Relaxed point defects in CdAlSeSb (I212121)

Each is one defect in a periodic cell, named by the atoms that it adds and removes. Nearby atoms may have rearranged, and its site needn't be the most stable one. Unless it was free, the lattice is the bulk crystal's, which may come from another functional.

One interstitial Sb atom (Al12Cd12Sb13Se12, charge -2, atomic moments summing to 0.4 μB), relaxed in r2SCAN:
49
Lattice="9.6206 3.1399 5.7608 9.6206 -3.1399 -5.7608 0 12.5598 0" pbc="T T T"
Sb 7.402 3.729 -4.408
Cd 9.442 -1.482 -4.307
Cd 9.964 4.55 -4.323
Se 14.211 0.026 -2.86
Se 13.908 6.374 -2.91
Se 5.034 9.476 -2.858
Se 11.619 3.018 -2.778
Se 11.378 9.569 -2.848
Se 7.59 -0.079 -2.718
Se 7.839 6.689 -2.739
Se 4.6 2.977 -2.513
Al 6.477 4.726 -1.889
Al 12.823 4.76 -1.552
Cd 16.326 8.308 -1.502
Al 12.853 11.02 -1.52
Cd 9.536 1.5 -1.372
Cd 16.129 1.712 -1.435
Al 6.317 10.932 -1.357
Cd 3.361 7.888 -1.244
Cd 9.629 8.059 -1.239
Cd 2.838 1.485 -1.106
Sb 7.995 3.38 -0.152
Sb 11.196 6.111 -0.053
Sb 1.562 9.618 -0.062
Sb 17.62 12.43 -0.051
Sb 14.481 3.402 -0.004
Sb 4.994 6.056 -0.011
Sb 14.461 9.628 0.03
Sb 11.208 12.362 -0.017
Sb 4.669 12.361 0.115
Sb 1.411 3.486 0.163
Sb 7.923 9.608 0.236
Cd 6.293 1.72 1.21
Cd 12.88 1.57 1.267
Al 9.722 4.552 1.424
Cd 12.966 7.685 1.359
Al 3.304 4.717 1.495
Al 2.99 11.035 1.609
Al 9.676 10.973 1.598
Al 16.056 11.09 1.58
Cd 6.414 7.769 1.701
Al 15.758 4.698 1.916
Se 8.412 12.813 2.662
Se 11.072 3.078 2.845
Se 8.54 6.05 2.82
Se 11.183 9.472 2.843
Al 9.726 7.898 4.018
Al 9.638 14.206 4.182
Sb 7.343 8.817 4.34

One interstitial Al atom (Al13Cd12Sb12Se12, charge +3), relaxed in r2SCAN:
49
Lattice="9.6206 3.1399 5.7608 9.6206 -3.1399 -5.7608 0 12.5598 0" pbc="T T T"
Cd 9.554 -1.561 -4.423
Cd 10.032 4.464 -4.404
Se 5.209 3.23 -2.998
Se 7.622 6.178 -3.008
Se 11.56 9.467 -2.983
Se 14.231 -0.011 -2.87
Se 14.261 6.296 -2.93
Se 5.021 9.483 -2.87
Se 7.847 -0.031 -2.82
Se 11.63 3.08 -2.744
Cd 16.04 7.861 -1.603
Al 6.418 11.002 -1.564
Al 12.806 11.032 -1.64
Al 12.945 4.772 -1.513
Al 6.418 4.706 -1.395
Cd 9.677 1.538 -1.303
Cd 16.022 1.576 -1.328
Cd 3.247 7.941 -1.349
Cd 9.903 8.1 -1.303
Cd 2.803 1.332 -1.209
Sb 4.811 12.423 -0.081
Sb 8.056 3.306 0.016
Sb 14.457 3.344 0.046
Sb 1.544 3.399 0.048
Sb 11.192 6.046 -0.047
Sb 4.755 6.096 -0.002
Sb 1.599 9.637 0.021
Sb 7.983 9.572 -0.045
Sb 11.28 12.321 0.038
Sb 17.61 12.344 -0.007
Sb 17.697 6.085 0.069
Sb 14.375 9.614 0.052
Cd 6.36 1.617 1.325
Cd 6.474 7.751 1.326
Al 16.028 7.85 1.255
Cd 12.481 8.003 1.324
Cd 12.807 1.605 1.368
Al 3.284 11 1.486
Al 9.567 10.976 1.486
Al 16.134 4.579 1.587
Al 3.253 4.682 1.576
Al 9.597 4.714 1.561
Al 15.961 11.114 1.567
Se 8.21 12.534 2.828
Se 10.866 3.05 2.851
Se 8.276 6.282 2.899
Se 10.909 9.523 2.936
Al 9.656 7.84 4.13
Al 9.545 14.057 4.228

One interstitial Al atom (Al13Cd12Sb12Se12, charge +2, atomic moments summing to 0.5 μB), relaxed in r2SCAN:
49
Lattice="9.6206 3.1399 5.7608 9.6206 -3.1399 -5.7608 0 12.5598 0" pbc="T T T"
Cd 9.602 -1.558 -4.426
Cd 9.942 4.477 -4.437
Se 14.225 -0.006 -2.861
Se 5.184 3.204 -2.896
Se 7.671 6.234 -2.919
Se 14.161 6.259 -2.946
Se 5.038 9.469 -2.874
Se 11.526 9.451 -2.942
Se 7.829 -0.037 -2.846
Se 11.568 3.059 -2.778
Cd 16.042 7.828 -1.674
Al 12.799 11.029 -1.61
Al 12.875 4.738 -1.528
Al 6.429 10.986 -1.548
Al 6.426 4.727 -1.355
Cd 9.77 7.981 -1.376
Cd 2.922 1.364 -1.26
Cd 9.638 1.533 -1.321
Cd 16.023 1.583 -1.31
Cd 3.237 7.933 -1.346
Sb 8.056 3.307 0.038
Sb 1.605 3.371 0.029
Sb 14.441 3.363 0.04
Sb 4.771 6.131 0.035
Sb 11.195 6.065 -0.031
Sb 17.646 6.087 -0.017
Sb 1.575 9.638 0
Sb 8.009 9.58 -0.021
Sb 14.44 9.597 -0.031
Sb 11.259 12.348 0.024
Sb 4.822 12.392 -0.049
Sb 17.631 12.359 0.002
Cd 6.36 1.612 1.347
Al 16.041 7.849 1.312
Cd 12.564 8.008 1.297
Cd 12.816 1.6 1.363
Cd 6.462 7.807 1.376
Al 3.23 11 1.493
Al 9.602 10.984 1.501
Al 16.116 4.618 1.586
Al 3.259 4.683 1.575
Al 9.608 4.726 1.566
Al 15.979 11.088 1.554
Se 8.253 12.573 2.801
Se 10.902 3.083 2.852
Se 8.284 6.285 2.907
Se 10.939 9.497 2.925
Al 9.679 7.825 4.16
Al 9.558 14.09 4.203

Se in place of one Al atom (Al11Cd12Sb12Se13, charge +1), relaxed in r2SCAN:
48
Lattice="9.6206 3.1399 5.7608 9.6206 -3.1399 -5.7608 0 12.5598 0" pbc="T T T"
Cd 9.664 -1.587 -4.432
Cd 9.571 4.696 -4.435
Se 7.808 0.013 -2.951
Se 11.501 9.364 -2.953
Se 11.421 3.116 -2.893
Se 7.792 6.333 -2.88
Se 14.154 6.261 -2.872
Se 5.185 3.09 -2.83
Se 5.124 9.417 -2.776
Se 14.05 0.053 -2.738
Al 12.794 4.662 -1.576
Al 6.452 11.098 -1.563
Al 6.464 4.766 -1.543
Al 12.804 10.854 -1.536
Cd 3.21 1.538 -1.378
Cd 9.497 1.584 -1.384
Cd 3.125 7.716 -1.359
Cd 9.745 7.838 -1.41
Cd 16.064 7.949 -1.417
Cd 16.056 1.631 -1.325
Sb 17.638 6.092 -0.13
Sb 1.55 9.572 -0.087
Sb 1.652 3.325 0.002
Sb 14.37 3.304 0.035
Sb 7.978 3.355 0.031
Sb 11.241 6.044 -0.01
Sb 4.858 6.115 0.045
Sb 8.064 9.595 -0.04
Sb 4.824 12.377 0.018
Sb 11.197 12.387 -0.034
Sb 17.621 12.396 0.008
Sb 14.424 9.583 0.058
Cd 6.166 1.8 1.39
Cd 13.03 7.603 1.359
Cd 12.851 1.514 1.502
Al 9.63 4.695 1.539
Al 16.063 4.721 1.472
Cd 6.433 7.878 1.467
Al 3.211 10.9 1.46
Al 3.199 4.736 1.557
Se 9.61 11.011 1.63
Al 16.034 11.019 1.558
Se 11.247 9.102 2.826
Se 7.998 12.874 2.833
Se 10.966 3.132 2.883
Se 8.302 6.272 2.883
Al 9.697 7.815 4.184
Al 9.56 14.164 4.187

Cd in place of one Se atom (Al12Cd13Sb12Se11, charge +2), relaxed in r2SCAN:
48
Lattice="9.6206 3.1399 5.7608 9.6206 -3.1399 -5.7608 0 12.5598 0" pbc="T T T"
Cd 9.198 -1.225 -4.515
Cd 9.673 4.63 -4.449
Se 7.636 6.133 -2.989
Se 4.933 3.129 -2.879
Se 11.518 3.147 -2.9
Se 14.323 6.187 -2.899
Se 5.026 9.436 -2.873
Se 7.621 0.114 -2.787
Cd 11.898 8.695 -1.834
Al 12.901 4.678 -1.594
Al 6.32 4.642 -1.547
Al 6.339 10.991 -1.511
Cd 16.086 1.58 -1.372
Cd 9.646 1.656 -1.426
Cd 16.143 7.853 -1.435
Al 13.138 11.329 -1.365
Cd 3.154 1.503 -1.31
Cd 9.147 7.463 -1.269
Cd 3.22 7.865 -1.318
Sb 11.26 6.108 -0.092
Sb 8.061 9.641 -0.055
Sb 11.184 12.385 -0.071
Sb 14.437 3.305 -0.01
Sb 8.04 3.364 -0.029
Sb 4.83 6.101 0.001
Sb 17.628 6.056 -0.001
Sb 1.614 9.62 0.048
Sb 14.509 9.583 -0.023
Sb 17.649 12.336 0.026
Sb 1.612 3.305 0.072
Sb 4.812 12.391 0.101
Cd 6.585 1.5 1.346
Cd 12.807 1.58 1.34
Cd 6.532 7.791 1.338
Cd 12.803 7.89 1.386
Al 3.233 4.738 1.541
Al 9.65 4.718 1.531
Al 15.944 4.76 1.54
Al 9.701 10.936 1.541
Al 3.308 10.86 1.586
Al 16.017 11.035 1.595
Se 4.696 3.196 2.79
Se 11 3.143 2.864
Se 8.346 6.272 2.885
Se 11.027 9.409 2.908
Se 8.394 12.539 2.876
Al 9.682 14.149 4.238
Al 9.667 7.838 4.251

Cd in place of one Se atom (Al12Cd13Sb12Se11, charge -2), relaxed in r2SCAN:
48
Lattice="9.6206 3.1399 5.7608 9.6206 -3.1399 -5.7608 0 12.5598 0" pbc="T T T"
Cd 9.726 4.681 -4.454
Cd 9.466 -1.969 -3.858
Se 4.99 3.122 -2.86
Se 11.539 3.125 -2.86
Se 7.773 6.186 -2.916
Se 5.221 9.407 -2.861
Se 7.77 0.059 -2.806
Se 14.363 6.062 -2.796
Cd 11.744 9.367 -2.836
Cd 9.431 8.207 -1.832
Al 6.384 4.675 -1.565
Cd 3.208 7.839 -1.583
Al 12.945 11.23 -1.604
Al 12.808 4.722 -1.465
Al 6.468 11.017 -1.472
Cd 16.009 1.671 -1.354
Cd 9.712 1.561 -1.272
Cd 16.085 7.909 -1.31
Cd 3.145 1.571 -1.16
Sb 11.043 6.268 -0.257
Sb 4.739 6.08 -0.098
Sb 1.708 9.573 -0.104
Sb 17.6 12.399 -0.068
Sb 8.023 3.33 0.001
Sb 17.639 6.066 0.039
Sb 14.427 9.68 -0.016
Sb 14.361 3.311 0.131
Sb 7.954 9.561 0.124
Sb 4.801 12.289 0.057
Sb 11.321 12.378 0.142
Sb 1.41 3.132 0.304
Cd 12.787 7.825 1.204
Cd 6.48 1.482 1.354
Cd 6.406 7.687 1.404
Al 3.185 4.673 1.498
Al 9.655 4.793 1.462
Al 16.103 10.939 1.515
Cd 12.833 1.551 1.61
Al 16.008 4.711 1.604
Al 3.348 10.709 1.634
Al 9.668 10.907 1.573
Se 4.726 3.314 2.83
Se 10.963 3.262 2.903
Se 8.314 6.258 2.904
Se 10.956 9.264 2.893
Se 8.38 12.547 2.904
Al 9.674 14.185 4.228
Al 9.646 7.74 4.337

Cd in place of one Se atom (Al12Cd13Sb12Se11, charge -1, atomic moments summing to 0.4 μB), loosely relaxed in r2SCAN:
48
Lattice="9.6206 3.1399 5.7608 9.6206 -3.1399 -5.7608 0 12.5598 0" pbc="T T T"
Cd 9.708 4.674 -4.434
Cd 9.468 -1.899 -3.868
Se 14.325 0.117 -2.909
Se 4.972 3.125 -2.863
Se 11.537 3.126 -2.861
Se 7.731 6.208 -2.937
Se 5.154 9.404 -2.86
Se 7.745 0.05 -2.808
Se 14.372 6.086 -2.822
Cd 11.701 9.343 -2.834
Cd 9.391 8.151 -1.774
Al 6.373 4.676 -1.57
Al 12.821 4.727 -1.495
Cd 3.216 7.829 -1.468
Al 6.452 10.999 -1.487
Al 12.978 11.219 -1.525
Cd 16.051 1.665 -1.355
Cd 9.688 1.584 -1.307
Cd 16.103 7.887 -1.338
Cd 3.132 1.574 -1.202
Sb 11.065 6.266 -0.272
Sb 8.014 3.337 -0.007
Sb 4.765 6.059 -0.048
Sb 17.637 6.064 0.044
Sb 1.684 9.598 -0.041
Sb 14.434 9.627 -0.017
Sb 4.815 12.321 0.021
Sb 17.623 12.402 -0.04
Sb 14.388 3.327 0.084
Sb 7.955 9.574 0.122
Sb 11.272 12.38 0.099
Sb 1.431 3.134 0.3
Cd 12.768 7.818 1.242
Cd 6.488 1.485 1.351
Al 9.664 4.783 1.443
Cd 6.448 7.68 1.41
Cd 12.846 1.565 1.518
Al 3.189 4.662 1.524
Al 16.067 10.968 1.507
Al 15.997 4.717 1.601
Al 3.417 10.741 1.6
Al 9.667 10.908 1.583
Se 10.979 3.228 2.87
Se 8.347 6.249 2.907
Se 10.979 9.299 2.924
Se 8.378 12.549 2.905
Al 9.678 14.182 4.229
Al 9.655 7.751 4.348

Cd in place of one Sb atom (Al12Cd13Sb11Se12, charge +3), relaxed in r2SCAN:
48
Lattice="9.6206 3.1399 5.7608 9.6206 -3.1399 -5.7608 0 12.5598 0" pbc="T T T"
Cd 10.378 0.974 -5.125
Cd 9.673 4.796 -4.328
Cd 9.646 -1.737 -4.157
Se 5.071 3.117 -2.963
Se 14.16 -0.041 -2.869
Se 7.756 6.259 -2.859
Se 5.121 9.454 -2.859
Se 7.829 0.011 -2.822
Se 11.51 3.192 -2.806
Se 14.228 6.323 -2.848
Se 11.511 9.413 -2.808
Cd 3.471 1.221 -1.8
Al 6.402 4.659 -1.559
Al 12.87 4.791 -1.5
Al 6.429 11.003 -1.477
Al 12.867 10.972 -1.492
Cd 16.08 7.917 -1.394
Cd 3.278 7.968 -1.355
Cd 15.943 1.545 -1.327
Cd 9.671 1.599 -1.27
Cd 9.542 7.835 -1.336
Sb 4.647 5.955 -0.105
Sb 14.382 3.312 0.036
Sb 8.018 3.35 0.005
Sb 11.23 6.156 -0.012
Sb 1.621 9.648 0.008
Sb 14.524 9.65 0.049
Sb 11.221 12.311 0.016
Sb 17.685 12.44 -0.025
Sb 17.697 6.067 0.089
Sb 7.948 9.559 0.069
Sb 4.84 12.413 0.088
Cd 6.194 7.795 1.275
Cd 12.849 7.898 1.301
Cd 12.83 1.482 1.375
Cd 6.49 1.595 1.408
Al 9.642 4.75 1.475
Al 9.588 10.972 1.541
Al 16.039 4.608 1.552
Al 3.213 10.997 1.571
Al 16.115 11.042 1.59
Al 3.223 4.721 1.704
Se 10.951 3.178 2.835
Se 8.186 6.215 2.829
Se 10.957 9.408 2.888
Se 8.302 12.569 2.908
Al 9.182 8.13 3.757
Al 9.656 14.159 4.223

Cd in place of one Sb atom (Al12Cd13Sb11Se12, charge -1), relaxed in r2SCAN:
48
Lattice="9.6206 3.1399 5.7608 9.6206 -3.1399 -5.7608 0 12.5598 0" pbc="T T T"
Cd 10.432 -1.986 -4.673
Cd 9.622 4.7 -4.433
Se 7.796 -0.005 -3.034
Se 14.263 6.243 -2.869
Se 5.057 9.436 -2.863
Se 5.035 3.118 -2.792
Se 11.483 3.264 -2.791
Se 7.761 6.286 -2.849
Se 14.277 0.057 -2.721
Se 11.716 9.246 -2.698
Al 6.432 11.082 -1.649
Cd 9.51 1.576 -1.491
Al 6.343 4.74 -1.55
Al 12.838 4.782 -1.487
Al 12.925 11.005 -1.466
Cd 16.165 1.713 -1.264
Cd 3.121 7.82 -1.337
Cd 9.573 7.826 -1.278
Cd 16.05 7.845 -1.298
Cd 2.589 1.182 -1.134
Sb 7.984 3.364 -0.058
Sb 17.693 6.031 -0.051
Sb 7.941 9.651 -0.054
Sb 4.811 12.428 -0.081
Sb 11.159 12.405 -0.122
Sb 14.426 3.389 0.049
Cd 1.619 3.566 -0.041
Sb 4.647 5.981 0.022
Sb 1.591 9.672 0.009
Sb 11.257 6.15 0.09
Sb 14.499 9.642 0.103
Sb 17.735 12.47 0.109
Cd 6.321 7.805 1.229
Cd 12.862 1.492 1.269
Cd 6.32 1.682 1.344
Al 9.573 4.726 1.501
Cd 12.914 7.855 1.478
Al 3.353 10.941 1.527
Al 9.541 11.077 1.458
Al 16.037 4.782 1.581
Al 16.101 11.054 1.603
Al 3.061 4.627 1.77
Se 10.812 2.979 2.713
Se 8.217 6.327 2.769
Se 10.913 9.577 2.756
Se 8.164 12.58 2.85
Al 9.732 7.853 4.036
Al 9.507 14.107 4.213

Cd in place of one Sb atom (Al12Cd13Sb11Se12, charge -3), relaxed in r2SCAN:
48
Lattice="9.6206 3.1399 5.7608 9.6206 -3.1399 -5.7608 0 12.5598 0" pbc="T T T"
Cd 10.154 -1.815 -4.729
Cd 9.694 4.582 -4.472
Se 7.744 -0.025 -3.008
Se 11.597 3.193 -2.869
Se 7.838 6.292 -2.9
Se 14.234 6.262 -2.891
Se 5.054 9.423 -2.862
Se 5.199 3.157 -2.795
Se 11.671 9.278 -2.764
Se 14.345 -0.035 -2.741
Cd 9.596 1.555 -1.599
Al 6.493 4.762 -1.553
Al 6.363 11.108 -1.597
Al 12.833 4.763 -1.507
Al 12.901 10.973 -1.482
Cd 2.701 1.771 -1.262
Cd 3.142 7.766 -1.337
Cd 9.624 7.865 -1.339
Cd 15.885 7.943 -1.29
Cd 16.144 1.634 -1.243
Sb 8.056 3.288 -0.065
Sb 17.567 6.141 -0.136
Sb 8.009 9.71 -0.088
Sb 11.204 12.434 -0.108
Sb 4.685 12.485 -0.132
Sb 14.443 3.391 0.048
Sb 4.844 6.072 0.009
Sb 1.607 9.623 0.007
Sb 11.225 6.103 0.076
Sb 17.646 12.305 0.076
Cd 1.441 3.67 0.186
Sb 14.273 9.557 0.23
Cd 6.359 1.576 1.295
Cd 12.831 1.566 1.334
Cd 6.447 7.894 1.252
Al 9.599 4.654 1.539
Al 3.325 10.974 1.511
Al 9.609 11.068 1.472
Al 3.273 4.57 1.578
Al 16.089 4.797 1.554
Al 16.016 10.963 1.579
Cd 12.766 7.7 1.711
Se 10.855 3.003 2.84
Se 8.211 6.259 2.785
Se 10.857 9.514 2.843
Se 8.193 12.541 2.843
Al 9.617 7.78 4.189
Al 9.522 14.053 4.208

Cd in place of one Sb atom (Al12Cd13Sb11Se12, charge -2, atomic moments summing to 0.4 μB), relaxed in r2SCAN:
48
Lattice="9.6206 3.1399 5.7608 9.6206 -3.1399 -5.7608 0 12.5598 0" pbc="T T T"
Cd 10.361 -1.931 -4.713
Cd 9.65 4.647 -4.443
Se 7.761 0.002 -3.025
Se 14.256 6.246 -2.872
Se 7.783 6.283 -2.871
Se 5.057 9.433 -2.862
Se 5.065 3.149 -2.792
Se 11.536 3.23 -2.822
Se 14.316 0.028 -2.735
Se 11.706 9.252 -2.719
Al 6.386 4.748 -1.55
Al 6.413 11.093 -1.629
Cd 9.549 1.565 -1.537
Al 12.837 4.774 -1.489
Al 12.921 11.003 -1.488
Cd 3.137 7.81 -1.335
Cd 9.593 7.837 -1.317
Cd 15.99 7.892 -1.301
Cd 2.66 1.42 -1.187
Cd 16.161 1.677 -1.245
Sb 8.01 3.331 -0.07
Sb 17.624 6.082 -0.072
Sb 7.984 9.679 -0.076
Sb 4.766 12.427 -0.091
Sb 11.182 12.413 -0.118
Cd 1.557 3.593 0.039
Sb 4.731 6.033 0.024
Sb 1.595 9.649 0.014
Sb 14.433 3.39 0.051
Sb 11.236 6.128 0.084
Sb 14.409 9.615 0.14
Sb 17.701 12.401 0.107
Cd 6.381 7.851 1.226
Cd 12.842 1.529 1.295
Cd 6.342 1.631 1.318
Al 9.575 4.693 1.516
Cd 12.828 7.833 1.543
Al 3.342 10.945 1.529
Al 9.582 11.066 1.465
Al 16.034 4.801 1.584
Al 16.065 11.016 1.592
Al 3.15 4.608 1.685
Se 10.825 2.986 2.766
Se 8.203 6.294 2.776
Se 10.884 9.54 2.813
Se 8.186 12.561 2.845
Al 9.664 7.806 4.124
Al 9.51 14.084 4.219

Al in place of one Se atom (Al13Cd12Sb12Se11, charge +1), loosely relaxed in r2SCAN:
48
Lattice="9.6206 3.1399 5.7608 9.6206 -3.1399 -5.7608 0 12.5598 0" pbc="T T T"
Cd 9.745 4.658 -4.499
Cd 9.256 -1.254 -4.44
Se 7.66 6.137 -3.021
Se 14.181 0.002 -2.883
Se 4.943 3.11 -2.891
Se 11.533 3.135 -2.886
Se 5.095 9.403 -2.851
Se 7.659 0.118 -2.749
Al 12.024 8.792 -2.058
Al 6.331 4.642 -1.581
Al 12.953 4.643 -1.603
Al 6.347 11.008 -1.478
Al 12.685 11.203 -1.491
Cd 9.198 7.629 -1.419
Cd 3.201 7.803 -1.412
Cd 16.067 7.843 -1.37
Cd 16.009 1.486 -1.345
Cd 9.677 1.645 -1.302
Cd 3.166 1.491 -1.244
Sb 11.286 6.204 -0.244
Sb 14.412 9.67 -0.12
Sb 14.461 3.296 0.038
Sb 8.016 3.387 -0.007
Sb 4.823 6.082 -0.038
Sb 17.654 6.082 0.012
Sb 1.69 9.619 -0.042
Sb 8.067 9.668 -0.035
Sb 17.69 12.339 0.043
Sb 1.607 3.317 0.081
Sb 4.787 12.335 0.168
Sb 11.241 12.522 0.183
Cd 6.616 7.693 1.288
Cd 12.852 7.904 1.318
Cd 6.491 1.555 1.383
Cd 12.89 1.647 1.532
Al 9.664 4.805 1.468
Al 15.996 4.758 1.55
Al 16.011 10.998 1.529
Al 3.253 4.721 1.553
Al 9.67 10.996 1.578
Al 3.363 10.672 1.689
Se 4.868 9.144 2.841
Se 10.977 3.251 2.867
Se 8.344 6.256 2.903
Se 10.994 9.366 2.855
Se 8.335 12.565 2.924
Al 9.658 7.84 4.246
Al 9.702 14.17 4.208

Al in place of one Se atom (Al13Cd12Sb12Se11, charge +3), relaxed in r2SCAN:
48
Lattice="9.6206 3.1399 5.7608 9.6206 -3.1399 -5.7608 0 12.5598 0" pbc="T T T"
Cd 9.104 -1.234 -4.514
Cd 9.7 4.61 -4.471
Se 7.605 6.132 -3.025
Se 4.899 3.149 -2.862
Se 11.506 3.132 -2.921
Se 14.312 6.193 -2.851
Se 4.998 9.442 -2.889
Se 7.572 0.132 -2.776
Al 12.884 4.633 -1.609
Al 12.585 8.142 -1.551
Cd 9.645 1.662 -1.461
Al 6.293 4.688 -1.545
Cd 16.296 7.908 -1.468
Al 6.294 11.009 -1.495
Cd 16.07 1.653 -1.409
Cd 3.123 1.499 -1.283
Cd 9.102 7.536 -1.327
Cd 3.225 7.947 -1.285
Al 13.203 11.457 -1.35
Sb 11.204 6.131 -0.184
Sb 8.064 3.405 -0.079
Sb 14.496 9.568 -0.104
Sb 11.156 12.356 -0.128
Sb 14.403 3.31 0.013
Sb 17.624 6.049 0.007
Sb 4.787 6.124 0.004
Sb 8.008 9.65 -0.036
Sb 17.573 12.338 -0.03
Sb 1.564 3.27 0.103
Sb 1.59 9.673 0.09
Sb 4.797 12.417 0.137
Cd 6.656 1.495 1.289
Cd 12.761 1.551 1.304
Cd 6.524 7.771 1.345
Al 3.213 4.719 1.524
Al 15.909 4.776 1.545
Cd 12.776 7.858 1.482
Al 9.724 10.894 1.511
Al 9.639 4.71 1.556
Al 3.275 10.905 1.639
Al 16.014 11.05 1.618
Se 4.735 3.234 2.747
Se 8.455 12.557 2.826
Se 11.009 3.152 2.854
Se 8.362 6.286 2.875
Se 11.052 9.41 2.924
Al 9.68 14.174 4.238
Al 9.675 7.832 4.267

Al in place of one Se atom (Al13Cd12Sb12Se11, charge -3), relaxed in r2SCAN:
48
Lattice="9.6206 3.1399 5.7608 9.6206 -3.1399 -5.7608 0 12.5598 0" pbc="T T T"
Cd 9.686 4.697 -4.421
Cd 9.771 -1.715 -4.251
Se 7.853 0.011 -2.89
Se 14.185 0.056 -2.916
Se 5.105 3.138 -2.887
Se 11.53 3.121 -2.854
Se 5.21 9.409 -2.865
Se 7.844 6.217 -2.839
Se 14.184 6.191 -2.814
Al 11.351 9.396 -2.829
Al 12.812 10.992 -1.602
Al 6.452 4.684 -1.54
Cd 3.251 7.855 -1.476
Cd 9.726 7.92 -1.486
Al 6.541 10.989 -1.519
Cd 15.981 1.528 -1.397
Al 12.825 4.685 -1.438
Cd 9.673 1.522 -1.301
Cd 3.268 1.586 -1.276
Cd 15.984 7.83 -1.304
Sb 1.558 3.33 -0.024
Sb 8.035 3.305 0.037
Sb 4.837 6.108 -0.037
Sb 17.66 6.065 -0.002
Sb 1.687 9.572 -0.044
Sb 14.462 9.687 0.04
Sb 4.834 12.265 -0.02
Sb 17.639 12.403 -0.032
Sb 14.446 3.282 0.087
Sb 11.157 6.041 0.061
Sb 8.022 9.533 0.078
Sb 11.318 12.382 0.102
Cd 6.374 1.53 1.346
Cd 12.771 7.903 1.263
Cd 12.823 1.582 1.55
Al 3.203 4.713 1.478
Cd 6.377 7.849 1.466
Al 9.611 11.004 1.529
Al 9.634 4.66 1.629
Al 16.08 4.692 1.582
Al 3.184 10.985 1.642
Al 16.153 10.951 1.564
Se 10.946 9.425 2.841
Se 8.27 6.256 2.906
Se 8.266 12.536 2.902
Se 10.941 3.124 2.997
Al 9.644 7.846 4.175
Al 9.604 14.076 4.271

Al in place of one Se atom (Al13Cd12Sb12Se11, charge -2, atomic moments summing to 0.4 μB), relaxed in r2SCAN:
48
Lattice="9.6206 3.1399 5.7608 9.6206 -3.1399 -5.7608 0 12.5598 0" pbc="T T T"
Cd 9.684 4.693 -4.428
Cd 9.628 -1.849 -4.092
Se 7.818 0.017 -2.859
Se 14.273 0.106 -2.884
Se 5.066 3.125 -2.858
Se 11.532 3.124 -2.858
Se 7.817 6.232 -2.862
Se 5.185 9.403 -2.86
Al 11.571 9.405 -2.859
Se 14.272 6.143 -2.836
Cd 9.631 8.089 -1.628
Al 12.887 11.09 -1.571
Al 6.435 4.688 -1.548
Al 12.828 4.705 -1.473
Cd 3.218 7.827 -1.493
Al 6.493 11.005 -1.513
Cd 16.031 1.63 -1.361
Cd 9.685 1.549 -1.292
Cd 16.023 7.861 -1.32
Cd 3.188 1.573 -1.224
Sb 4.791 6.075 -0.057
Sb 11.114 6.147 -0.104
Sb 1.676 9.571 -0.067
Sb 8.028 3.316 0.027
Sb 17.644 6.069 0.014
Sb 14.441 9.654 0.036
Sb 4.819 12.289 0.004
Sb 17.61 12.383 -0.041
Sb 1.492 3.238 0.15
Sb 14.41 3.313 0.1
Sb 7.991 9.566 0.08
Sb 11.3 12.378 0.111
Cd 12.809 7.816 1.269
Cd 6.397 1.529 1.356
Cd 6.41 7.763 1.404
Cd 12.838 1.564 1.539
Al 3.206 4.683 1.515
Al 9.655 4.719 1.541
Al 16.053 4.702 1.592
Al 3.263 10.859 1.613
Al 16.112 10.943 1.552
Al 9.634 10.96 1.557
Se 10.957 3.18 2.941
Se 8.303 6.264 2.901
Se 10.959 9.346 2.865
Se 8.307 12.543 2.898
Al 9.63 14.124 4.244
Al 9.655 7.807 4.264
